Relaxed structures from a DFT study of Al on Ru's site at the antiphase boundary on (112) in RuAl (Pm-3m)

They can include metastable forms and reference structures, such as a clean host or a free molecule. Learned potentials proposed many of the starting structures, and made any amorphous part.

A guest at one site (Al81Ru79), relaxed in r2SCAN:
160
Lattice="8.4377 0 0 0 10.334 0 0 -1.3438 24.4593" pbc="T T T"
Al 2.109 1.102 0.572
Al 6.329 1.102 0.572
Ru 2.11 3.684 0.577
Ru 6.328 3.684 0.577
Al 2.11 6.268 0.573
Al 6.328 6.268 0.573
Ru 2.11 8.853 0.575
Ru 6.327 8.853 0.575
Ru 0 1.959 1.793
Ru 4.219 1.96 1.791
Al 0 4.543 1.789
Al 4.219 4.545 1.787
Ru 0 7.128 1.789
Ru 4.219 7.129 1.791
Al 0 9.711 1.789
Al 4.219 9.712 1.787
Ru 2.111 0.235 3.009
Ru 6.327 0.235 3.009
Al 2.108 2.817 3.011
Al 6.33 2.817 3.011
Ru 2.11 5.4 3.007
Ru 6.327 5.4 3.007
Al 2.108 7.985 3.008
Al 6.33 7.985 3.008
Al 0 1.099 4.226
Al 4.219 1.099 4.227
Ru 0 3.679 4.228
Ru 4.219 3.678 4.218
Al 0 6.27 4.212
Al 4.219 6.265 4.22
Ru 4.219 8.848 4.222
Ru 0 8.85 4.225
Ru 2.108 1.959 5.448
Ru 6.33 1.959 5.448
Al 2.115 4.543 5.443
Al 6.322 4.543 5.443
Ru 2.109 7.129 5.44
Ru 6.329 7.129 5.44
Al 2.11 9.713 5.446
Al 6.327 9.713 5.446
Ru 0 5.414 6.627
Ru 4.219 5.415 6.643
Ru 0 0.246 6.66
Ru 4.219 0.244 6.658
Al 0 2.818 6.684
Al 4.219 2.824 6.661
Al 0 7.991 6.669
Al 4.219 7.988 6.665
Al 2.091 1.08 7.901
Al 6.346 1.08 7.901
Ru 2.109 3.674 7.874
Ru 6.329 3.674 7.874
Al 2.106 6.244 7.886
Al 6.332 6.244 7.886
Ru 2.108 8.843 7.872
Ru 6.329 8.843 7.872
Al 4.219 4.526 9.034
Al 0 4.572 8.99
Ru 4.219 1.92 9.094
Ru 0 7.115 9.121
Ru 4.219 7.099 9.109
Al 0 9.716 9.058
Al 4.219 9.683 9.056
Ru 0 1.995 9.225
Al 2.16 2.709 10.234
Al 6.278 2.709 10.234
Al 2.116 7.893 10.242
Al 6.321 7.893 10.242
Ru 2.118 0.142 10.446
Ru 6.32 0.142 10.446
Ru 2.096 5.291 10.44
Ru 6.341 5.291 10.44
Al 4.219 1.042 11.45
Al 4.219 6.209 11.444
Al 0 0.942 11.505
Ru 4.219 3.63 11.514
Al 0 6.257 11.457
Al 0 3.59 11.6
Ru 0 8.789 11.552
Ru 4.219 8.798 11.556
Ru 2.135 4.134 12.841
Ru 6.303 4.134 12.841
Ru 2.108 9.249 12.842
Ru 6.33 9.249 12.842
Al 2.117 1.539 12.932
Al 6.32 1.539 12.932
Al 2.109 6.69 12.956
Al 6.329 6.69 12.956
Ru 0 2.408 13.913
Ru 4.219 2.437 13.94
Ru 0 7.597 13.96
Ru 4.219 7.598 13.962
Al 4.219 -0.15 14.138
Al 0 -0.166 14.157
Al 0 4.997 14.159
Al 4.219 5.016 14.152
Ru 2.114 0.634 15.262
Ru 6.324 0.634 15.262
Al 2.102 3.222 15.313
Al 6.336 3.222 15.313
Ru 2.107 5.813 15.291
Ru 6.331 5.813 15.291
Al 2.107 8.386 15.342
Al 6.331 8.386 15.342
Al 0 1.51 16.477
Al 4.219 1.507 16.494
Ru 0 4.077 16.528
Ru 4.219 4.075 16.518
Al 0 6.673 16.5
Al 4.219 6.671 16.507
Ru 0 9.247 16.53
Ru 4.219 9.244 16.521
Al 2.112 -0.227 17.721
Al 6.326 -0.227 17.721
Ru 2.107 2.348 17.726
Ru 6.331 2.348 17.726
Al 2.113 4.934 17.727
Al 6.324 4.934 17.727
Ru 2.108 7.517 17.744
Ru 6.33 7.517 17.744
Ru 0 0.63 18.94
Ru 4.219 0.627 18.948
Al 0 3.21 18.95
Al 4.219 3.208 18.942
Ru 0 5.798 18.948
Al 4.219 8.378 18.947
Ru 4.219 5.795 18.952
Al 0 8.381 18.954
Ru 2.112 -1.087 20.166
Ru 6.326 -1.087 20.166
Al 2.108 1.494 20.161
Al 6.33 1.494 20.161
Ru 2.111 4.076 20.167
Ru 6.327 4.076 20.167
Al 2.109 6.659 20.169
Al 6.328 6.659 20.169
Al 0 -0.229 21.378
Al 4.219 -0.228 21.383
Ru 0 2.353 21.382
Ru 4.219 2.354 21.379
Al 0 4.936 21.381
Al 4.219 4.938 21.384
Ru 0 7.52 21.382
Ru 4.219 7.522 21.382
Ru 2.109 0.628 22.596
Ru 6.329 0.628 22.596
Al 2.11 3.211 22.602
Al 6.328 3.211 22.602
Ru 2.109 5.795 22.599
Ru 6.329 5.795 22.599
Al 2.109 8.379 22.601
Al 6.328 8.379 22.601
Ru 0 -1.097 23.813
Ru 4.219 -1.097 23.815
Al 0 1.487 23.817
Al 4.219 1.487 23.814
Ru 0 4.071 23.815
Ru 4.219 4.07 23.815
Al 0 6.655 23.817
Al 4.219 6.653 23.816

A guest at one site (Al81Ru79), relaxed in r2SCAN:
160
Lattice="8.4377 0 0 0 10.334 0 0 -1.3438 24.4593" pbc="T T T"
Al 2.109 1.097 0.576
Al 6.328 1.098 0.567
Ru 2.109 3.685 0.568
Ru 6.328 3.682 0.578
Al 2.109 6.265 0.574
Al 6.328 6.264 0.571
Ru 2.109 8.847 0.575
Ru 6.328 8.847 0.575
Ru 4.223 1.954 1.789
Ru 8.434 1.954 1.789
Al 0.003 4.539 1.788
Al 4.216 4.539 1.788
Ru 4.221 7.12 1.792
Ru 8.435 7.12 1.792
Al 0.003 9.704 1.788
Al 4.216 9.704 1.788
Ru 2.109 0.228 3.011
Ru 6.328 0.229 2.994
Al 2.109 2.822 2.982
Al 6.328 2.811 3.012
Ru 2.109 5.399 3.01
Ru 6.328 5.395 3.006
Al 2.109 7.98 3.008
Al 6.328 7.979 3.01
Al 4.229 1.085 4.222
Al 8.427 1.085 4.222
Ru 0 3.669 4.22
Ru 4.219 3.669 4.22
Al 4.221 6.254 4.229
Al 8.436 6.254 4.229
Ru 0.002 8.836 4.222
Ru 4.216 8.836 4.222
Ru 2.109 1.966 5.39
Ru 6.328 1.959 5.446
Al 2.109 4.541 5.446
Al 6.328 4.533 5.447
Ru 2.109 7.116 5.439
Ru 6.328 7.118 5.443
Al 6.328 9.713 5.421
Al 2.109 9.699 5.46
Ru 4.222 0.229 6.653
Ru 8.434 0.229 6.653
Al 0.007 2.8 6.672
Al 4.212 2.8 6.672
Ru 4.221 5.386 6.659
Ru 8.435 5.386 6.659
Al 0.029 7.965 6.661
Al 4.19 7.965 6.661
Al 2.109 1.126 7.746
Ru 6.328 8.786 7.815
Al 6.328 1.056 7.896
Ru 6.328 3.634 7.883
Ru 2.109 3.667 7.878
Al 2.109 6.242 7.882
Al 6.328 6.202 7.894
Ru 2.109 8.884 7.985
Al 4.339 9.641 8.991
Al 8.317 9.641 8.991
Al 4.225 4.505 9.061
Al 8.431 4.505 9.061
Ru 4.223 7.088 9.119
Ru 8.434 7.088 9.119
Ru 0.057 1.873 9.179
Ru 4.161 1.873 9.179
Al 6.328 2.708 10.25
Al 6.328 7.876 10.231
Al 2.109 0.077 10.27
Al 2.109 2.83 10.252
Al 2.109 7.78 10.277
Ru 6.328 0.132 10.452
Ru 2.109 5.318 10.45
Ru 6.328 5.295 10.46
Al 4.254 1.079 11.539
Al 8.403 1.079 11.539
Al 0.003 6.236 11.462
Al 4.216 6.236 11.462
Ru 4.22 8.864 11.482
Ru 8.436 8.864 11.482
Ru 0 3.653 11.564
Ru 4.219 3.653 11.564
Ru 2.109 9.423 12.724
Ru 6.328 9.258 12.826
Ru 2.109 4.11 12.859
Ru 6.328 4.091 12.851
Al 2.109 6.724 12.941
Al 6.328 6.68 12.948
Al 6.328 1.523 12.999
Al 2.109 1.6 13.042
Ru 0.002 7.625 13.919
Ru 4.217 7.625 13.919
Ru 4.23 2.448 13.977
Ru 8.427 2.448 13.977
Al 4.22 5.035 14.147
Al 8.437 5.035 14.147
Al 4.222 -0.142 14.156
Al 8.435 -0.142 14.156
Ru 6.328 0.64 15.294
Ru 2.109 0.653 15.296
Ru 2.109 5.827 15.263
Ru 6.328 5.817 15.268
Al 2.109 8.413 15.293
Al 6.328 8.391 15.333
Al 2.109 3.239 15.362
Al 6.328 3.229 15.357
Al 4.221 1.514 16.515
Al 8.436 1.514 16.515
Ru -0.001 4.092 16.526
Ru 4.219 4.092 16.526
Al 0.001 6.687 16.489
Al 4.218 6.687 16.489
Ru 0.002 9.247 16.52
Ru 4.217 9.247 16.52
Al 2.109 -0.227 17.732
Al 6.328 -0.231 17.732
Ru 2.109 2.353 17.747
Ru 6.328 2.352 17.748
Al 2.109 4.946 17.723
Al 6.328 4.944 17.726
Ru 2.109 7.523 17.724
Ru 6.328 7.518 17.737
Ru 0 5.8 18.947
Ru 4.219 5.8 18.947
Al 0.001 8.379 18.947
Al 4.218 8.379 18.947
Ru 4.22 0.628 18.952
Ru 8.436 0.628 18.952
Al 0.001 3.215 18.95
Al 4.218 3.215 18.95
Ru 2.109 -1.091 20.169
Ru 6.328 -1.091 20.17
Al 2.109 1.492 20.17
Al 6.328 1.493 20.17
Ru 2.109 4.081 20.167
Ru 6.328 4.08 20.169
Al 2.109 6.663 20.16
Al 6.328 6.661 20.166
Al 0 -0.229 21.384
Al 4.219 -0.229 21.384
Ru 0 2.355 21.382
Ru 4.219 2.355 21.382
Al 0 4.939 21.381
Al 4.219 4.939 21.381
Ru 0 7.521 21.383
Ru 4.219 7.521 21.383
Ru 2.109 0.627 22.601
Ru 6.328 0.628 22.599
Al 2.109 3.212 22.598
Al 6.328 3.21 22.603
Ru 2.109 5.795 22.597
Ru 6.328 5.795 22.599
Al 2.109 8.377 22.603
Al 6.328 8.377 22.604
Ru 0.001 -1.1 23.816
Ru 4.218 -1.1 23.816
Al 4.221 1.484 23.816
Al 8.436 1.484 23.816
Ru 0 4.068 23.814
Ru 4.219 4.068 23.814
Al 0 6.651 23.817
Al 4.219 6.651 23.817

A guest at one site (Al81Ru79), relaxed in r2SCAN:
160
Lattice="8.4377 0 0 0 10.334 0 0 -1.3438 24.4593" pbc="T T T"
Al 2.107 1.1 0.573
Al 6.33 1.1 0.573
Ru 2.113 3.685 0.572
Ru 6.324 3.685 0.572
Al 2.106 6.27 0.573
Al 6.332 6.27 0.573
Ru 2.111 8.851 0.577
Ru 6.326 8.851 0.577
Ru 0 1.965 1.791
Ru 4.219 1.964 1.779
Al 4.219 4.547 1.792
Al 0 4.56 1.756
Ru 0 7.136 1.795
Ru 4.219 7.13 1.792
Al 0 9.715 1.791
Al 4.219 9.715 1.789
Ru 2.108 0.237 3.007
Ru 6.33 0.237 3.007
Al 2.119 2.82 3.004
Al 6.318 2.82 3.004
Ru 2.109 5.407 3.006
Ru 6.328 5.407 3.006
Al 2.11 7.989 3.018
Al 6.328 7.989 3.018
Al 0 1.109 4.234
Al 4.219 1.111 4.206
Ru 0 3.709 4.16
Ru 4.219 3.693 4.227
Al 0 6.286 4.231
Al 4.219 6.268 4.236
Ru 0 8.858 4.229
Ru 4.219 8.855 4.224
Ru 2.115 1.966 5.436
Ru 6.323 1.966 5.436
Al 2.105 4.546 5.45
Al 6.333 4.546 5.45
Al 2.083 9.713 5.448
Al 6.354 9.713 5.448
Ru 2.113 7.129 5.452
Ru 6.325 7.129 5.452
Al 0 2.896 6.501
Ru 4.219 0.212 6.607
Al 4.219 2.813 6.67
Ru 0 5.423 6.661
Ru 4.219 5.388 6.67
Al 0 8.01 6.668
Al 4.219 7.969 6.672
Ru 0 0.332 6.753
Al 2.22 1.037 7.833
Al 6.218 1.037 7.833
Ru 2.037 3.612 7.921
Ru 6.401 3.612 7.921
Al 2.113 6.237 7.898
Al 6.325 6.237 7.898
Ru 2.106 8.844 7.886
Ru 6.331 8.844 7.886
Al 0 1.977 9.025
Al 4.219 9.701 9.036
Ru 4.219 1.943 9.122
Al 4.219 4.531 9.056
Al 0 4.656 9.062
Ru 0 7.123 9.136
Ru 4.219 7.112 9.125
Al 0 9.614 9.06
Al 2.192 2.759 10.32
Al 6.246 2.759 10.32
Al 2.118 7.906 10.259
Al 6.319 7.906 10.259
Ru 2.074 0.198 10.423
Ru 6.364 0.198 10.423
Ru 2.106 5.322 10.46
Ru 6.332 5.322 10.46
Al 4.219 1.096 11.461
Ru 0 3.591 11.466
Al 0 6.214 11.471
Al 4.219 6.284 11.453
Ru 0 8.818 11.546
Ru 4.219 8.881 11.535
Al 0 1.014 11.568
Ru 4.219 3.712 11.575
Ru 2.107 9.256 12.828
Ru 6.331 9.256 12.828
Ru 2.087 4.082 12.851
Ru 6.351 4.082 12.851
Al 2.109 6.669 12.942
Al 6.328 6.669 12.942
Al 2.12 1.509 12.962
Al 6.318 1.509 12.962
Ru 0 2.418 13.936
Ru 4.219 2.429 13.945
Ru 0 7.581 13.937
Ru 4.219 7.6 13.925
Al 4.219 -0.156 14.141
Al 4.219 5.014 14.139
Al 0 -0.173 14.163
Al 0 4.999 14.158
Ru 2.112 0.626 15.276
Ru 6.326 0.626 15.276
Al 2.106 3.205 15.342
Al 6.332 3.205 15.342
Ru 2.111 5.795 15.269
Ru 6.326 5.795 15.269
Al 2.11 8.373 15.33
Al 6.328 8.373 15.33
Al 0 1.497 16.496
Al 4.219 1.495 16.502
Ru 0 4.068 16.526
Ru 4.219 4.067 16.517
Al 0 6.663 16.497
Al 4.219 6.663 16.493
Ru 0 9.232 16.524
Ru 4.219 9.233 16.517
Al 2.111 -0.242 17.724
Al 6.326 -0.242 17.724
Ru 2.109 2.335 17.738
Ru 6.329 2.335 17.738
Al 2.111 4.926 17.723
Al 6.326 4.926 17.723
Ru 2.11 7.502 17.733
Ru 6.327 7.502 17.733
Ru 0 0.616 18.945
Ru 4.219 0.617 18.949
Al 0 3.2 18.949
Al 4.219 3.201 18.945
Ru 0 5.785 18.945
Ru 4.219 5.786 18.947
Al 0 8.366 18.948
Al 4.219 8.367 18.945
Ru 2.11 -1.098 20.167
Ru 6.328 -1.098 20.167
Al 2.108 1.484 20.166
Al 6.329 1.484 20.166
Ru 2.11 4.07 20.165
Ru 6.327 4.07 20.165
Al 2.109 6.652 20.164
Al 6.328 6.652 20.164
Al 0 -0.235 21.38
Al 4.219 -0.234 21.382
Ru 0 2.349 21.382
Ru 4.219 2.349 21.378
Al 0 4.934 21.376
Al 4.219 4.933 21.381
Ru 0 7.517 21.382
Ru 4.219 7.516 21.381
Ru 2.108 0.624 22.598
Ru 6.33 0.624 22.598
Al 2.112 3.208 22.599
Al 6.326 3.208 22.599
Ru 2.109 5.792 22.597
Ru 6.328 5.792 22.597
Al 2.11 8.374 22.602
Al 6.328 8.374 22.602
Ru 0 -1.1 23.814
Ru 4.219 -1.1 23.814
Al 0 1.485 23.817
Al 4.219 1.485 23.809
Ru 0 4.072 23.806
Ru 4.219 4.069 23.817
Al 0 6.652 23.819
Al 4.219 6.652 23.816

A guest at one site (Al81Ru79), relaxed in r2SCAN:
160
Lattice="8.4377 0 0 0 10.334 0 0 -1.3438 24.4593" pbc="T T T"
Al 2.216 1.052 0.512
Al 6.221 1.052 0.512
Ru 2.037 3.622 0.616
Ru 6.4 3.622 0.616
Al 2.114 6.248 0.572
Al 6.324 6.248 0.572
Ru 2.114 8.84 0.573
Ru 6.324 8.84 0.573
Al 0 1.967 1.79
Ru 4.219 1.962 1.793
Al 4.219 4.535 1.789
Al 0 4.661 1.788
Ru 0 7.131 1.793
Ru 4.219 7.13 1.791
Al 0 9.602 1.791
Al 4.219 9.723 1.791
Ru 2.039 0.3 2.971
Ru 6.399 0.3 2.971
Ru 2.115 5.417 3.013
Ru 6.323 5.417 3.013
Al 2.114 8.009 3.013
Al 6.323 8.009 3.013
Al 2.217 2.87 3.075
Al 6.221 2.87 3.075
Ru 0 3.624 4.141
Al 4.219 1.112 4.22
Al 0 6.257 4.231
Al 4.219 6.301 4.227
Ru 0 8.845 4.233
Ru 4.219 8.875 4.221
Ru 4.219 3.726 4.279
Al 0 1.057 4.358
Al 2.082 4.561 5.448
Al 6.356 4.561 5.448
Ru 2.113 7.147 5.448
Ru 6.324 7.147 5.448
Al 2.107 9.732 5.436
Al 6.331 9.732 5.436
Ru 2.114 1.974 5.457
Ru 6.324 1.974 5.457
Ru 0 0.24 6.708
Ru 4.219 0.252 6.657
Al 0 2.833 6.661
Al 4.219 2.826 6.69
Ru 0 5.423 6.662
Ru 4.219 5.422 6.657
Al 0 7.992 6.671
Al 4.219 8.004 6.667
Al 2.117 1.102 7.904
Al 6.321 1.102 7.904
Ru 2.108 3.698 7.878
Ru 6.329 3.698 7.878
Al 2.112 6.268 7.896
Al 6.326 6.268 7.896
Ru 2.109 8.864 7.875
Ru 6.328 8.864 7.875
Ru 0 1.969 9.126
Ru 4.219 1.972 9.137
Al 0 4.557 9.061
Al 4.219 4.562 9.06
Ru 0 7.131 9.12
Ru 4.219 7.14 9.127
Al 0 9.716 9.085
Al 4.219 9.728 9.058
Al 2.107 2.754 10.255
Al 6.331 2.754 10.255
Al 2.107 7.919 10.25
Al 6.331 7.919 10.25
Ru 2.112 0.171 10.462
Ru 6.326 0.171 10.462
Ru 2.11 5.339 10.459
Ru 6.327 5.339 10.459
Al 0 6.269 11.449
Al 0 1.102 11.453
Al 4.219 1.103 11.46
Al 4.219 6.271 11.454
Ru 0 3.691 11.557
Ru 4.219 3.695 11.555
Ru 0 8.852 11.559
Ru 4.219 8.858 11.554
Ru 2.11 4.063 12.838
Ru 6.328 4.063 12.838
Ru 2.11 9.229 12.84
Ru 6.328 9.229 12.84
Al 2.108 1.484 12.941
Al 6.33 1.484 12.941
Al 2.108 6.652 12.94
Al 6.329 6.652 12.94
Ru 0 2.413 13.935
Ru 4.219 2.415 13.932
Ru 0 7.581 13.938
Ru 4.219 7.583 13.933
Al 0 -0.167 14.139
Al 4.219 -0.166 14.14
Al 0 5.003 14.135
Al 4.219 5.002 14.139
Ru 2.109 0.613 15.266
Ru 6.329 0.613 15.266
Al 2.111 3.191 15.331
Al 6.326 3.191 15.331
Ru 2.109 5.78 15.266
Ru 6.328 5.78 15.266
Al 2.11 8.357 15.334
Al 6.328 8.357 15.334
Al 0 1.484 16.493
Al 4.219 1.486 16.487
Ru 0 4.058 16.509
Ru 4.219 4.057 16.517
Al 0 6.652 16.495
Al 4.219 6.652 16.491
Ru 0 9.223 16.514
Ru 4.219 9.223 16.517
Al 2.107 -0.254 17.718
Al 6.331 -0.254 17.718
Ru 2.112 2.325 17.73
Ru 6.326 2.325 17.73
Al 2.107 4.915 17.719
Al 6.331 4.915 17.719
Ru 2.111 7.491 17.733
Ru 6.326 7.491 17.733
Ru 0 0.61 18.944
Ru 4.219 0.61 18.933
Al 0 3.202 18.917
Al 4.219 3.191 18.943
Ru 0 5.781 18.946
Ru 4.219 5.775 18.943
Al 0 8.36 18.94
Al 4.219 8.359 18.942
Ru 2.107 -1.109 20.161
Ru 6.33 -1.109 20.161
Al 2.118 1.472 20.158
Al 6.32 1.472 20.158
Ru 2.11 4.059 20.163
Ru 6.327 4.059 20.163
Al 2.11 6.641 20.166
Al 6.327 6.641 20.166
Ru 0 2.361 21.328
Al 0 -0.238 21.389
Al 4.219 -0.233 21.36
Ru 4.219 2.349 21.382
Al 0 4.938 21.379
Al 4.219 4.926 21.385
Ru 0 7.512 21.375
Ru 4.219 7.513 21.377
Ru 2.114 0.618 22.588
Ru 6.323 0.618 22.588
Al 2.106 3.196 22.612
Al 6.332 3.196 22.612
Ru 2.113 5.78 22.596
Ru 6.325 5.78 22.596
Al 2.083 8.365 22.599
Al 6.355 8.365 22.599
Al 0 1.533 23.682
Ru 4.219 -1.139 23.763
Al 4.219 1.474 23.827
Ru 4.219 4.044 23.82
Ru 0 4.075 23.809
Al 4.219 6.623 23.814
Al 0 6.665 23.81
Ru 0 -1.037 23.896

A guest at one site (Al81Ru79), relaxed in r2SCAN:
160
Lattice="8.4377 0 0 0 10.334 0 0 -1.3438 24.4593" pbc="T T T"
Al 2.109 0.987 0.576
Al 6.328 1.11 0.575
Al 2.109 3.685 0.576
Ru 6.328 3.684 0.576
Al 6.328 6.257 0.573
Al 2.109 6.382 0.573
Ru 2.109 8.851 0.576
Ru 6.328 8.851 0.576
Ru 0.072 2.024 1.754
Ru 4.147 2.024 1.754
Ru 4.224 7.14 1.795
Ru 8.432 7.14 1.795
Al 4.223 9.732 1.792
Al 8.433 9.732 1.792
Al 4.327 4.594 1.853
Al 8.33 4.594 1.853
Ru 2.109 5.341 2.926
Ru 2.109 0.231 3.018
Ru 6.328 0.26 3.005
Al 6.328 2.83 3.003
Al 2.109 7.974 3.016
Al 6.328 8.017 3.012
Al 2.109 2.772 3.147
Ru 6.328 5.444 3.063
Al 0.003 1.113 4.216
Al 4.216 1.113 4.216
Ru 4.224 3.689 4.237
Ru 8.433 3.689 4.237
Al 0.028 6.278 4.227
Al 4.191 6.278 4.227
Ru 4.222 8.862 4.228
Ru 8.434 8.862 4.228
Ru 6.328 1.966 5.446
Al 2.109 4.556 5.436
Ru 6.328 7.138 5.449
Al 2.109 9.713 5.448
Al 6.328 9.726 5.441
Ru 2.109 1.954 5.502
Al 6.328 4.55 5.468
Ru 2.109 7.14 5.453
Ru 4.22 0.263 6.658
Ru 8.437 0.263 6.658
Al 4.229 2.842 6.678
Al 8.428 2.842 6.678
Ru 0.002 5.431 6.661
Ru 4.217 5.431 6.661
Al 4.221 8.007 6.669
Al 8.436 8.007 6.669
Al 2.109 1.088 7.928
Al 6.328 1.102 7.9
Ru 2.109 3.695 7.875
Ru 6.328 3.697 7.887
Al 2.109 6.265 7.903
Al 6.328 6.267 7.9
Ru 2.109 8.858 7.873
Ru 6.328 8.865 7.875
Ru 4.221 1.974 9.129
Ru 8.436 1.974 9.129
Al 0.003 4.564 9.059
Al 4.216 4.564 9.059
Ru 4.221 7.142 9.125
Ru 8.436 7.142 9.125
Al 0.001 9.73 9.059
Al 4.217 9.73 9.059
Al 2.109 2.755 10.254
Al 6.328 2.752 10.26
Al 2.109 7.921 10.251
Al 6.328 7.92 10.254
Ru 2.109 0.17 10.461
Ru 6.328 0.172 10.458
Ru 2.109 5.341 10.459
Ru 6.328 5.34 10.458
Al 0 1.104 11.454
Al 4.219 1.104 11.454
Al 4.22 6.272 11.45
Al 8.436 6.272 11.45
Ru 0.001 3.694 11.555
Ru 4.218 3.694 11.555
Ru 0 8.859 11.555
Ru 4.219 8.859 11.555
Ru 2.109 4.059 12.838
Ru 6.328 4.059 12.836
Ru 2.109 9.227 12.84
Ru 6.328 9.225 12.836
Al 2.109 1.481 12.94
Al 6.328 1.478 12.941
Al 2.109 6.649 12.935
Al 6.328 6.647 12.94
Ru 0 2.411 13.933
Ru 4.219 2.411 13.933
Ru 0 7.579 13.932
Ru 4.219 7.579 13.932
Al 0 -0.169 14.138
Al 4.219 -0.169 14.138
Al 4.22 4.999 14.137
Al 8.436 4.999 14.137
Ru 2.109 0.611 15.265
Ru 6.328 0.609 15.266
Al 2.109 3.189 15.332
Al 6.328 3.189 15.327
Ru 2.109 5.781 15.261
Ru 6.328 5.778 15.266
Al 2.109 8.356 15.334
Al 6.328 8.355 15.331
Al 0.001 1.482 16.491
Al 4.218 1.482 16.491
Ru 4.221 4.054 16.513
Ru 8.436 4.054 16.513
Al 0.002 6.65 16.492
Al 4.217 6.65 16.492
Ru 4.221 9.22 16.515
Ru 8.436 9.22 16.515
Al 2.109 -0.254 17.716
Al 6.328 -0.253 17.718
Ru 2.109 2.323 17.733
Ru 6.328 2.325 17.722
Al 2.109 4.922 17.693
Al 6.328 4.912 17.718
Ru 2.109 7.495 17.735
Ru 6.328 7.489 17.733
Ru 0.003 0.605 18.94
Ru 4.216 0.605 18.94
Al 4.227 3.187 18.937
Al 8.43 3.187 18.937
Ru 4.22 5.772 18.943
Ru 8.436 5.772 18.943
Al -0.001 8.356 18.945
Al 4.22 8.356 18.945
Al 6.328 1.484 20.143
Ru 2.109 4.081 20.112
Ru 2.109 -1.104 20.16
Ru 6.328 -1.101 20.161
Al 2.109 1.479 20.174
Ru 6.328 4.069 20.165
Al 6.328 6.644 20.17
Al 2.109 6.656 20.164
Al 0.027 -0.245 21.379
Al 4.192 -0.245 21.379
Ru 4.224 2.342 21.369
Ru 8.433 2.342 21.369
Al 0.004 4.92 21.391
Al 4.215 4.92 21.391
Ru 4.222 7.503 21.378
Ru 8.434 7.503 21.378
Ru 6.328 0.583 22.546
Al 2.109 3.254 22.465
Al 6.328 3.197 22.61
Ru 2.109 5.796 22.591
Ru 6.328 5.767 22.603
Al 6.328 8.344 22.599
Al 2.109 8.386 22.595
Ru 2.109 0.685 22.681
Ru 4.224 -1.112 23.812
Ru 8.433 -1.112 23.812
Al 4.326 1.434 23.754
Al 8.33 1.434 23.754
Al 4.223 6.631 23.814
Al 8.434 6.631 23.814
Ru 0.071 4.004 23.854
Ru 4.147 4.004 23.854
